Relaxed structures: ScOCl

In ScOCl, every Cl atom was replaced by F or I. Each began in the structure of ScOCl, and the atoms and the lattice relaxed within its symmetry.

ScOCl (Pmmn), relaxed in r2SCAN+D3(BJ) (VASP):
{"group": "Pmmn", "origin": 2, "cell": {"a": 3.465, "b": 3.956, "c": 8.062}, "sites": [["Cl", "2b", 0.25, 0.75, 0.3412], ["O", "2b", 0.25, 0.75, 0.9609], ["Sc", "2a", 0.25, 0.25, 0.8828]]}

ScOCl (Pmmn), relaxed in rev-vdW-DF2 (VASP):
{"group": "Pmmn", "origin": 2, "cell": {"a": 3.466, "b": 3.961, "c": 8.106}, "sites": [["Cl", "2b", 0.25, 0.75, 0.34], ["O", "2b", 0.25, 0.75, 0.9609], ["Sc", "2a", 0.25, 0.25, 0.8834]]}

ScOCl (Pmmn), relaxed in vdW-DF-cx (SIESTA):
{"group": "Pmmn", "origin": 2, "cell": {"a": 3.453, "b": 3.952, "c": 8.257}, "sites": [["Cl", "2b", 0.25, 0.75, 0.3332], ["O", "2b", 0.25, 0.75, 0.9619], ["Sc", "2a", 0.25, 0.25, 0.8859]]}

ScOF (Pmmn), unstable to distortion according to a learned potential, relaxed in r2SCAN+D3(BJ) (VASP):
{"group": "Pmmn", "origin": 2, "cell": {"a": 3.36, "b": 3.847, "c": 5.323}, "sites": [["F", "2b", 0.25, 0.75, 0.4365], ["O", "2b", 0.25, 0.75, 0.9431], ["Sc", "2a", 0.25, 0.25, 0.806]]}

ScOF (Pmmn), unstable to distortion according to a learned potential, relaxed in rev-vdW-DF2 (VASP):
{"group": "Pmmn", "origin": 2, "cell": {"a": 3.333, "b": 3.901, "c": 5.456}, "sites": [["F", "2b", 0.25, 0.75, 0.4222], ["O", "2b", 0.25, 0.75, 0.9367], ["Sc", "2a", 0.25, 0.25, 0.8131]]}

ScOF (Pmmn), unstable to distortion according to a learned potential, relaxed in vdW-DF-cx (SIESTA):
{"group": "Pmmn", "origin": 2, "cell": {"a": 3.322, "b": 3.891, "c": 5.425}, "sites": [["F", "2b", 0.25, 0.75, 0.4239], ["O", "2b", 0.25, 0.75, 0.9373], ["Sc", "2a", 0.25, 0.25, 0.8125]]}

ScOI (Pmmn), unstable to distortion according to a learned potential, relaxed in r2SCAN+D3(BJ) (VASP):
{"group": "Pmmn", "origin": 2, "cell": {"a": 3.705, "b": 3.978, "c": 9.393}, "sites": [["I", "2b", 0.25, 0.75, 0.3282], ["O", "2b", 0.25, 0.75, 0.9744], ["Sc", "2a", 0.25, 0.25, 0.9059]]}

ScOI (Pmmn), unstable to distortion according to a learned potential, relaxed in rev-vdW-DF2 (VASP):
{"group": "Pmmn", "origin": 2, "cell": {"a": 3.706, "b": 3.983, "c": 9.365}, "sites": [["I", "2b", 0.25, 0.75, 0.3295], ["O", "2b", 0.25, 0.75, 0.9741], ["Sc", "2a", 0.25, 0.25, 0.9059]]}

ScOI (Pmmn), unstable to distortion according to a learned potential, relaxed in vdW-DF-cx (SIESTA):
{"group": "Pmmn", "origin": 2, "cell": {"a": 3.699, "b": 3.967, "c": 9.312}, "sites": [["I", "2b", 0.25, 0.75, 0.3309], ["O", "2b", 0.25, 0.75, 0.9745], ["Sc", "2a", 0.25, 0.25, 0.9056]]}
